Relaxed structures: P63/mmc AuSn(10-11) on I4/mcm CuAl2(110)

4 cells of AuSn(10-11) on 6 of CuAl2(110), with [1-10-1] along [001]; the film is strained by +3.6% and +0.7% in the plane and −2.5% along its normal. The learned potential PET-MAD placed the film on the substrate, for up to three pairs of terminations. DFT then relaxed up to 6 Å on each side of the interface, with the rest of the substrate held and the rest of the film rigid, and the same atoms of each slab alone.

The interface (72 Al, 32 Au, 36 Cu and 32 Sn atoms), relaxed in r2SCAN+rVV10:
172
Lattice="-9.5824 0 0 -2.3956 -12.7066 0 0 0 36" pbc="T T F"
Al -7.19 -10.585 6.513
Al -2.399 -10.585 6.513
Al -9.586 -6.35 6.513
Al -4.795 -6.35 6.513
Al -7.19 -2.114 6.513
Al -2.399 -2.114 6.513
Cu -10.78 -8.471 6.948
Cu -5.988 -8.471 6.948
Cu -8.384 -4.235 6.948
Cu -3.593 -4.235 6.948
Cu -5.988 0 6.948
Cu -1.197 0 6.948
Cu -10.781 -12.705 6.951
Cu -5.989 -12.705 6.951
Cu -8.385 -8.469 6.951
Cu -3.594 -8.469 6.951
Cu -5.989 -4.234 6.951
Cu -1.198 -4.234 6.951
Al -9.583 -10.587 7.661
Al -4.792 -10.587 7.661
Al -7.187 -6.352 7.661
Al -2.396 -6.352 7.661
Al -9.583 -2.116 7.661
Al -4.792 -2.116 7.661
Al -7.188 -11.952 9.053
Al -2.397 -11.952 9.053
Al -7.188 -9.217 9.052
Al -2.397 -9.217 9.052
Al -9.584 -7.717 9.053
Al -4.792 -7.717 9.053
Al -9.584 -4.982 9.052
Al -4.793 -4.982 9.052
Al -7.188 -3.481 9.053
Al -2.397 -3.481 9.053
Al -7.188 -0.746 9.052
Al -2.397 -0.746 9.052
Al -9.582 -10.588 10.387
Al -4.791 -10.588 10.387
Al -7.186 -6.353 10.387
Al -2.395 -6.353 10.387
Al -9.582 -2.117 10.387
Al -4.791 -2.117 10.387
Cu -10.78 -8.471 11.139
Cu -8.385 -8.471 11.139
Cu -5.989 -8.471 11.139
Cu -3.593 -8.471 11.139
Cu -8.385 -4.236 11.139
Cu -5.989 -4.236 11.139
Cu -3.593 -4.236 11.139
Cu -1.198 -4.236 11.139
Cu -8.385 0 11.139
Cu -5.989 0 11.139
Cu -3.593 0 11.139
Cu -1.198 0 11.139
Al -7.187 -10.589 11.909
Al -2.396 -10.589 11.909
Al -9.582 -6.353 11.909
Al -4.791 -6.353 11.909
Al -7.187 -2.118 11.909
Al -2.396 -2.118 11.909
Al -9.594 -11.914 13.212
Al -4.783 -11.93 13.219
Al -4.755 -9.227 13.234
Al -7.194 -7.699 13.226
Al -7.205 -5.009 13.244
Al -2.401 -5.031 13.226
Al -9.597 -3.47 13.239
Al -4.797 -3.479 13.22
Al -9.593 -0.772 13.218
Al -4.8 -0.805 13.205
Al -9.601 -9.219 13.257
Al -2.385 -7.726 13.279
Al -7.257 -10.64 14.524
Al -2.328 -10.536 14.596
Al -9.604 -6.377 14.608
Al -4.781 -6.353 14.579
Al -7.239 -2.126 14.557
Al -2.372 -2.147 14.581
Cu -10.789 -12.702 15.283
Cu -8.38 -8.52 15.331
Cu -5.977 -8.479 15.285
Cu -6.031 -4.201 15.333
Cu -3.642 -4.244 15.318
Cu -1.221 -4.235 15.345
Cu -3.608 -0.05 15.278
Cu -5.994 -0.039 15.295
Cu -3.586 -12.704 15.366
Cu -8.422 -4.228 15.369
Cu -10.776 -8.465 15.525
Cu -3.599 -8.455 15.465
Al -4.82 -10.62 15.905
Al -7.185 -6.344 16.07
Al -2.407 -6.296 16.148
Al -4.82 -2.135 16.158
Al -9.538 -10.658 16.29
Al -9.612 -2.121 16.359
Al -7.124 -9.619 17.193
Al -2.394 -11.799 17.317
Al -7.218 -0.88 17.285
Al -2.479 -0.858 17.286
Al -9.595 -5.017 17.428
Al -2.495 -3.749 17.439
Al -7.222 -12.173 17.549
Al -9.32 -7.833 17.512
Al -5.078 -7.57 17.462
Al -5.026 -4.765 17.525
Al -7.323 -3.438 17.474
Al -2.422 -8.608 17.699
Au -3.273 -6.138 18.727
Au -9.9 -11.666 18.88
Au -1.126 -2.215 18.888
Au -6.957 -8.198 19.177
Au -2.947 -10.414 19.345
Au -8.931 -6.331 19.526
Au -3.18 -0.091 19.561
Au -5.984 -3.56 19.683
Sn -8.828 -3.684 20.145
Sn -5.839 -0.781 20.192
Sn -5.434 -10.124 20.307
Sn -3.201 -3.604 20.34
Sn -1.759 -7.672 20.406
Sn -9.023 -9.631 20.489
Sn -5.577 -6.268 20.523
Sn -0.112 -0.22 20.486
Au -10.282 -5.46 21.884
Au -6.809 -11.871 22.005
Au -3.768 -8.673 21.995
Au -7.38 -2.278 22.014
Sn -11.476 -10.408 23.041
Sn -8.435 -7.209 23.01
Sn -5.502 -4.031 22.997
Sn -2.508 -0.891 22.974
Au -2.678 -3.741 23.103
Au -8.651 -10.046 23.221
Au -9.269 -0.55 23.227
Au -5.578 -6.872 23.272
Sn -5.806 -9.755 23.598
Sn -2.69 -6.573 23.559
Sn -9.43 -3.397 23.593
Sn -6.426 -0.193 23.608
Au -3.757 -11.635 24.801
Au -10.345 -8.459 24.801
Au -7.351 -5.282 24.801
Au -4.356 -2.105 24.801
Sn -8.431 -10.239 26.157
Sn -5.437 -7.063 26.157
Sn -2.442 -3.886 26.157
Sn -9.03 -0.709 26.157
Au -5.532 -9.964 26.345
Au -2.537 -6.787 26.345
Au -9.125 -3.61 26.345
Au -6.131 -0.434 26.345
Sn -2.656 -9.672 26.519
Sn -9.244 -6.495 26.519
Sn -6.249 -3.319 26.519
Sn -3.255 -0.142 26.519
Au -10.354 -11.431 27.895
Au -7.359 -8.254 27.895
Au -4.364 -5.078 27.895
Au -1.37 -1.901 27.895
Sn -5.457 -10.022 29.182
Sn -2.463 -6.845 29.182
Sn -9.051 -3.668 29.182
Sn -6.056 -0.492 29.182
Au -2.761 -9.567 29.287
Au -9.349 -6.39 29.287
Au -6.355 -3.213 29.287
Au -3.36 -0.037 29.287
Sn -2.891 -12.435 29.518
Sn -9.479 -9.258 29.518
Sn -6.484 -6.081 29.518
Sn -3.49 -2.905 29.518

The strained slab of P63/mmc AuSn(10-11) alone (32 Au and 32 Sn atoms), relaxed in r2SCAN+rVV10:
64
Lattice="-9.5824 0 0 -2.3956 -12.7066 0 0 0 24" pbc="T T F"
Au -9.71 -12.056 7.034
Au -6.716 -8.88 7.034
Au -3.722 -5.703 7.034
Au -0.728 -2.527 7.034
Sn -4.813 -10.613 7.506
Sn -1.819 -7.436 7.507
Sn -8.407 -4.26 7.505
Sn -5.412 -1.083 7.505
Au -2.103 -10.178 7.804
Au -8.691 -7.001 7.804
Au -5.697 -3.825 7.804
Au -2.702 -0.648 7.804
Sn -8.947 -9.768 8.172
Sn -5.953 -6.592 8.172
Sn -2.958 -3.416 8.172
Sn -9.546 -0.239 8.172
Au -6.799 -11.732 9.366
Au -3.805 -8.555 9.366
Au -10.393 -5.378 9.366
Au -7.399 -2.202 9.365
Sn -11.507 -10.356 10.687
Sn -8.512 -7.179 10.687
Sn -5.518 -4.002 10.687
Sn -2.523 -0.826 10.687
Au -8.599 -10.067 10.885
Au -5.605 -6.89 10.885
Au -2.61 -3.713 10.885
Au -9.198 -0.536 10.885
Sn -5.697 -9.782 11.048
Sn -2.702 -6.606 11.047
Sn -9.29 -3.429 11.048
Sn -6.296 -0.252 11.047
Au -3.8 -11.596 12.394
Au -10.388 -8.419 12.394
Au -7.394 -5.242 12.394
Au -4.399 -2.066 12.394
Sn -8.474 -10.2 13.75
Sn -5.48 -7.023 13.75
Sn -2.485 -3.846 13.75
Sn -9.073 -0.67 13.75
Au -5.575 -9.924 13.938
Au -2.581 -6.747 13.938
Au -9.168 -3.571 13.938
Au -6.174 -0.394 13.938
Sn -2.699 -9.632 14.111
Sn -9.287 -6.456 14.111
Sn -6.292 -3.279 14.111
Sn -3.298 -0.102 14.111
Au -10.397 -11.391 15.488
Au -7.402 -8.214 15.488
Au -4.408 -5.038 15.488
Au -1.413 -1.861 15.488
Sn -5.5 -9.982 16.775
Sn -2.506 -6.805 16.775
Sn -9.094 -3.629 16.775
Sn -6.099 -0.452 16.775
Au -5.799 -12.704 16.88
Au -2.805 -9.527 16.88
Au -9.393 -6.35 16.88
Au -6.398 -3.174 16.88
Sn -2.934 -12.395 17.111
Sn -9.522 -9.218 17.111
Sn -6.527 -6.042 17.111
Sn -3.533 -2.865 17.111

The interface (72 Al, 32 Au, 36 Cu and 32 Sn atoms), relaxed in r2SCAN+rVV10:
172
Lattice="-9.5824 0 0 -2.3956 -12.7066 0 0 0 36" pbc="T T F"
Al -7.195 -11.959 6.541
Al -2.404 -11.959 6.541
Al -7.192 -9.209 6.539
Al -2.401 -9.209 6.539
Al -9.591 -7.723 6.541
Al -4.8 -7.723 6.541
Al -9.588 -4.974 6.539
Al -4.796 -4.974 6.539
Al -7.195 -3.487 6.541
Al -2.404 -3.487 6.541
Al -7.192 -0.738 6.539
Al -2.401 -0.738 6.539
Al -9.587 -10.585 7.79
Al -4.796 -10.585 7.79
Al -7.191 -6.35 7.79
Al -2.4 -6.35 7.79
Al -9.587 -2.114 7.79
Al -4.796 -2.114 7.79
Cu -10.784 -12.701 8.675
Cu -8.389 -12.702 8.678
Cu -5.992 -12.701 8.675
Cu -3.598 -12.702 8.678
Cu -10.784 -8.466 8.678
Cu -8.388 -8.466 8.675
Cu -5.993 -8.466 8.678
Cu -3.597 -8.466 8.675
Cu -8.389 -4.231 8.678
Cu -5.992 -4.23 8.675
Cu -3.598 -4.231 8.678
Cu -1.201 -4.23 8.675
Al -7.192 -10.584 9.378
Al -2.401 -10.584 9.378
Al -9.588 -6.348 9.378
Al -4.797 -6.348 9.378
Al -7.192 -2.112 9.378
Al -2.401 -2.112 9.378
Al -9.586 -11.926 10.774
Al -4.794 -11.926 10.774
Al -9.585 -9.238 10.771
Al -4.793 -9.238 10.771
Al -7.19 -7.69 10.774
Al -2.399 -7.69 10.774
Al -7.189 -5.002 10.771
Al -2.398 -5.002 10.771
Al -9.586 -3.455 10.774
Al -4.794 -3.455 10.774
Al -9.585 -0.767 10.771
Al -4.793 -0.767 10.771
Al -7.187 -10.589 12.098
Al -2.396 -10.589 12.098
Al -9.582 -6.353 12.098
Al -4.791 -6.353 12.098
Al -7.187 -2.118 12.098
Al -2.396 -2.118 12.098
Cu -8.38 -12.695 12.877
Cu -5.986 -12.701 12.861
Cu -10.78 -8.474 12.855
Cu -8.382 -8.486 12.859
Cu -5.989 -8.465 12.875
Cu -3.597 -8.448 12.863
Cu -8.391 -4.221 12.873
Cu -5.994 -4.235 12.866
Cu -3.599 -4.246 12.875
Cu -1.204 -4.223 12.879
Cu -8.374 -0.005 12.887
Cu -1.191 -0.009 12.865
Al -4.787 -10.586 13.5
Al -7.192 -6.351 13.517
Al -4.792 -2.116 13.485
Al -9.573 -10.591 13.609
Al -2.397 -6.346 13.594
Al -9.576 -2.114 13.61
Al -2.464 -9.301 14.898
Al -9.523 -7.636 14.891
Al -2.384 -11.991 14.998
Al -7.169 -11.94 15.009
Al -7.174 -9.213 15.013
Al -4.804 -7.697 15.022
Al -4.819 -4.983 15.013
Al -9.59 -4.938 14.998
Al -7.2 -3.484 15.008
Al -2.432 -3.47 14.995
Al -2.387 -0.751 14.984
Al -7.158 -0.739 15.015
Al -4.804 -10.548 16.111
Al -7.198 -6.348 16.141
Al -4.812 -2.103 16.084
Al -9.479 -10.619 16.293
Al -2.48 -6.308 16.26
Al -9.557 -2.115 16.272
Cu -10.787 -8.465 16.73
Cu -8.405 -8.474 17.127
Cu -6.001 -8.44 17.144
Cu -3.584 -8.431 17.148
Cu -1.244 -4.253 17.083
Cu -6.027 -4.231 17.143
Cu -3.644 -4.225 17.129
Cu -3.565 -0.014 17.101
Cu -1.141 -0.048 17.11
Cu -10.74 -12.666 17.163
Cu -8.342 -12.679 17.156
Cu -8.446 -4.192 17.188
Al -2.265 -10.522 17.595
Al -9.709 -6.393 17.556
Al -7.22 -2.087 17.586
Al -2.333 -2.136 17.608
Al -7.165 -10.564 17.802
Al -4.753 -6.34 17.833
Au -4.608 -10.877 18.59
Au -7.325 -6.144 18.668
Au -4.761 -2.18 18.654
Au -10.738 -8.454 19.221
Au -9.97 -3.586 19.543
Sn -0.237 -0.721 19.638
Au -6.912 -0.59 19.731
Sn -3.167 -4.117 19.934
Au -3.313 -6.899 20.025
Sn -9.189 -10.471 20.075
Sn -7.092 -3.623 20.169
Au -6.455 -10.209 20.418
Sn -3.772 -0.283 20.385
Sn -5.994 -7.461 20.526
Sn -9.666 -6.278 20.501
Sn -3.228 -9.704 20.59
Au -1.889 -2.154 21.625
Au -10.965 -11.918 21.707
Au -4.811 -5.371 21.989
Au -8.037 -8.626 22.054
Sn -6.57 -0.866 22.788
Sn -9.653 -3.877 22.867
Sn -2.912 -7.216 23.014
Sn -5.907 -10.439 23.123
Au -6.797 -3.67 23.063
Au -3.761 -0.579 23.218
Au -3.082 -10.107 23.298
Au -9.659 -6.757 23.25
Sn -9.872 -9.959 23.521
Sn -3.782 -3.357 23.496
Sn -0.864 -0.27 23.484
Sn -6.81 -6.521 23.569
Au -7.832 -11.6 24.759
Au -4.838 -8.424 24.759
Au -1.843 -5.247 24.759
Au -8.431 -2.07 24.759
Sn -2.924 -10.204 26.114
Sn -9.512 -7.028 26.114
Sn -6.517 -3.851 26.114
Sn -3.523 -0.674 26.114
Au -9.607 -9.929 26.302
Au -6.612 -6.752 26.302
Au -3.618 -3.575 26.302
Au -0.624 -0.399 26.302
Sn -6.731 -9.637 26.476
Sn -3.736 -6.46 26.476
Sn -0.742 -3.284 26.476
Sn -7.33 -0.107 26.476
Au -4.846 -11.396 27.853
Au -1.852 -8.219 27.853
Au -8.44 -5.043 27.853
Au -5.445 -1.866 27.853
Sn -9.532 -9.987 29.139
Sn -6.538 -6.81 29.139
Sn -3.543 -3.634 29.139
Sn -0.549 -0.457 29.139
Au -6.837 -9.532 29.244
Au -3.842 -6.355 29.244
Au -0.848 -3.179 29.244
Au -7.435 -0.002 29.244
Sn -6.966 -12.4 29.476
Sn -3.971 -9.223 29.476
Sn -10.559 -6.046 29.476
Sn -7.565 -2.87 29.476

The interface (72 Al, 32 Au, 36 Cu and 32 Sn atoms), relaxed in r2SCAN+rVV10:
172
Lattice="-9.5824 0 0 -2.3956 -12.7066 0 0 0 38.4" pbc="T T F"
Al -7.19 -10.585 7.639
Al -2.399 -10.585 7.639
Al -9.586 -6.35 7.639
Al -4.795 -6.35 7.639
Al -7.19 -2.114 7.639
Al -2.399 -2.114 7.639
Cu -10.781 -12.705 8.078
Cu -5.989 -12.705 8.078
Cu -10.78 -8.471 8.074
Cu -8.385 -8.469 8.078
Cu -5.988 -8.471 8.074
Cu -3.594 -8.469 8.078
Cu -8.384 -4.235 8.074
Cu -5.989 -4.234 8.078
Cu -3.593 -4.235 8.074
Cu -1.198 -4.234 8.078
Cu -5.988 0 8.074
Cu -1.197 0 8.074
Al -9.583 -10.587 8.787
Al -4.792 -10.587 8.787
Al -7.187 -6.352 8.787
Al -2.396 -6.352 8.787
Al -9.583 -2.116 8.787
Al -4.792 -2.116 8.787
Al -7.188 -11.952 10.18
Al -2.397 -11.952 10.18
Al -7.188 -9.217 10.179
Al -2.397 -9.217 10.179
Al -9.584 -7.717 10.18
Al -4.792 -7.717 10.18
Al -9.584 -4.982 10.179
Al -4.793 -4.982 10.179
Al -7.188 -3.481 10.18
Al -2.397 -3.481 10.18
Al -7.188 -0.746 10.179
Al -2.397 -0.746 10.179
Al -9.582 -10.588 11.514
Al -4.791 -10.588 11.514
Al -7.186 -6.353 11.514
Al -2.395 -6.353 11.514
Al -9.582 -2.117 11.514
Al -4.791 -2.117 11.514
Cu -10.78 -8.471 12.266
Cu -8.385 -8.471 12.266
Cu -5.989 -8.471 12.266
Cu -3.593 -8.471 12.266
Cu -8.385 -4.236 12.266
Cu -5.989 -4.236 12.266
Cu -3.593 -4.236 12.266
Cu -1.198 -4.236 12.266
Cu -8.385 0 12.266
Cu -5.989 0 12.266
Cu -3.593 0 12.266
Cu -1.198 0 12.266
Al -7.187 -10.589 13.035
Al -2.396 -10.589 13.035
Al -9.582 -6.353 13.035
Al -4.791 -6.353 13.035
Al -7.187 -2.118 13.035
Al -2.396 -2.118 13.035
Al -4.812 -11.924 14.348
Al -2.386 -5.031 14.34
Al -4.785 -3.437 14.336
Al -9.601 -11.938 14.362
Al -9.593 -9.252 14.356
Al -4.806 -9.24 14.363
Al -7.193 -7.688 14.355
Al -2.402 -7.725 14.371
Al -7.195 -5.004 14.362
Al -9.57 -3.454 14.357
Al -9.592 -0.758 14.355
Al -4.824 -0.759 14.361
Al -7.245 -10.604 15.701
Al -2.422 -10.58 15.704
Al -9.555 -6.358 15.702
Al -4.837 -6.355 15.706
Al -7.224 -2.078 15.71
Al -2.403 -2.125 15.709
Cu -8.414 -8.493 16.44
Cu -5.994 -4.187 16.417
Cu -3.577 -4.243 16.402
Cu -1.179 -4.245 16.434
Cu -1.248 -0.003 16.441
Cu -10.846 -12.664 16.477
Cu -10.816 -8.483 16.502
Cu -6.017 -8.48 16.461
Cu -3.614 -8.487 16.505
Cu -8.377 -4.188 16.506
Cu -6.049 -0.007 16.5
Cu -3.633 -0.004 16.459
Al -4.822 -10.598 17.244
Al -2.403 -6.344 17.191
Al -9.615 -2.097 17.332
Al -4.776 -2.132 17.261
Al -9.642 -10.569 17.373
Al -7.198 -6.344 17.387
Al -4.825 -4.949 18.413
Al -7.223 -12.043 18.516
Al -2.561 -11.878 18.543
Al -7.204 -9.327 18.463
Al -9.514 -7.774 18.52
Al -4.864 -7.598 18.471
Al -9.533 -5.116 18.475
Al -2.344 -3.538 18.531
Al -7.114 -3.395 18.519
Al -2.461 -0.873 18.508
Al -7.333 -0.6 18.571
Al -2.438 -9.106 18.714
Sn -9.776 -10.966 20.346
Sn -0.399 -1.589 20.427
Au -6.751 -10.81 20.64
Sn -6.872 -7.599 20.609
Au -3.716 -7.913 20.716
Au -0.901 -4.403 20.679
Au -6.971 -1.923 20.683
Sn -3.644 -4.898 20.846
Sn -4.298 -1.099 20.844
Sn -3.954 -10.712 20.864
Sn -10.615 -7.239 21.012
Sn -7.705 -4.655 20.986
Au -11.412 -12.363 22.211
Au -8.494 -9.23 22.287
Au -2.473 -2.776 22.355
Au -5.344 -6.211 22.562
Sn -7.21 -1.474 23.437
Sn -6.584 -11.03 23.454
Sn -10.17 -4.662 23.53
Sn -3.478 -8.009 23.566
Au -3.699 -10.827 23.743
Au -7.25 -4.407 23.738
Au -4.259 -1.146 23.735
Au -10.231 -7.588 23.759
Sn -10.328 -10.518 24.033
Sn -1.267 -0.933 24.031
Sn -7.358 -7.352 24.093
Sn -4.38 -4.054 24.091
Au -8.381 -12.352 25.297
Au -5.387 -9.176 25.297
Au -2.392 -5.999 25.297
Au -8.98 -2.822 25.297
Sn -3.442 -10.991 26.59
Sn -10.03 -7.814 26.59
Sn -7.035 -4.638 26.59
Sn -4.04 -1.461 26.59
Au -10.138 -10.706 26.84
Au -7.143 -7.529 26.84
Au -4.149 -4.352 26.84
Au -1.154 -1.176 26.84
Sn -7.283 -10.389 27.016
Sn -4.289 -7.213 27.016
Sn -1.294 -4.036 27.016
Sn -7.882 -0.859 27.016
Au -5.381 -12.164 28.248
Au -2.386 -8.987 28.248
Au -8.974 -5.81 28.248
Au -5.98 -2.634 28.248
Sn -9.857 -10.954 29.563
Sn -6.862 -7.777 29.563
Sn -3.868 -4.6 29.563
Sn -0.873 -1.424 29.563
Au -7.071 -10.577 29.907
Au -4.077 -7.4 29.907
Au -1.082 -4.223 29.907
Au -7.67 -1.047 29.907
Sn -4.321 -10.168 30.127
Sn -1.326 -6.991 30.127
Sn -7.914 -3.815 30.127
Sn -4.92 -0.638 30.127
Au -2.458 -11.901 30.819
Au -9.046 -8.725 30.819
Au -6.051 -5.548 30.819
Au -3.056 -2.371 30.819

The strained slab of P63/mmc AuSn(10-11) alone (32 Au and 32 Sn atoms), relaxed in r2SCAN+rVV10:
64
Lattice="-9.5824 0 0 -2.3956 -12.7066 0 0 0 24" pbc="T T F"
Sn -9.271 -11.484 6.91
Sn -6.276 -8.306 6.91
Sn -3.281 -5.13 6.91
Sn -9.869 -1.954 6.91
Au -6.377 -11.165 7.122
Au -3.382 -7.988 7.122
Au -9.969 -4.812 7.122
Au -6.975 -1.635 7.122
Sn -3.691 -10.684 7.209
Sn -10.278 -7.508 7.209
Sn -7.284 -4.331 7.208
Sn -4.289 -1.154 7.209
Au -11.421 -12.484 8.493
Au -8.426 -9.308 8.493
Au -5.431 -6.131 8.493
Au -2.437 -2.954 8.493
Sn -6.539 -11.047 9.858
Sn -3.544 -7.871 9.858
Sn -10.132 -4.694 9.858
Sn -7.138 -1.517 9.858
Au -3.659 -10.753 10.032
Au -10.246 -7.576 10.032
Au -7.252 -4.399 10.032
Au -4.258 -1.223 10.032
Sn -10.333 -10.498 10.226
Sn -7.338 -7.322 10.226
Sn -4.344 -4.145 10.226
Sn -1.349 -0.968 10.226
Au -8.41 -12.285 11.581
Au -5.416 -9.108 11.581
Au -2.421 -5.931 11.581
Au -9.009 -2.755 11.581
Sn -3.47 -10.923 12.874
Sn -10.058 -7.747 12.874
Sn -7.064 -4.57 12.874
Sn -4.069 -1.393 12.874
Au -10.167 -10.638 13.125
Au -7.172 -7.461 13.125
Au -4.178 -4.285 13.125
Au -1.183 -1.108 13.125
Sn -7.312 -10.322 13.3
Sn -4.318 -7.145 13.3
Sn -1.323 -3.968 13.3
Sn -7.911 -0.792 13.3
Au -5.41 -12.096 14.533
Au -2.415 -8.919 14.533
Au -9.003 -5.743 14.533
Au -6.009 -2.566 14.533
Sn -9.885 -10.886 15.848
Sn -6.891 -7.709 15.848
Sn -3.896 -4.533 15.848
Sn -0.902 -1.356 15.848
Au -7.1 -10.509 16.192
Au -4.105 -7.332 16.192
Au -1.111 -4.155 16.192
Au -7.699 -0.979 16.192
Sn -4.35 -10.1 16.412
Sn -1.355 -6.924 16.412
Sn -7.943 -3.747 16.412
Sn -4.949 -0.57 16.412
Au -2.486 -11.834 17.104
Au -9.074 -8.657 17.104
Au -6.08 -5.48 17.104
Au -3.085 -2.304 17.104
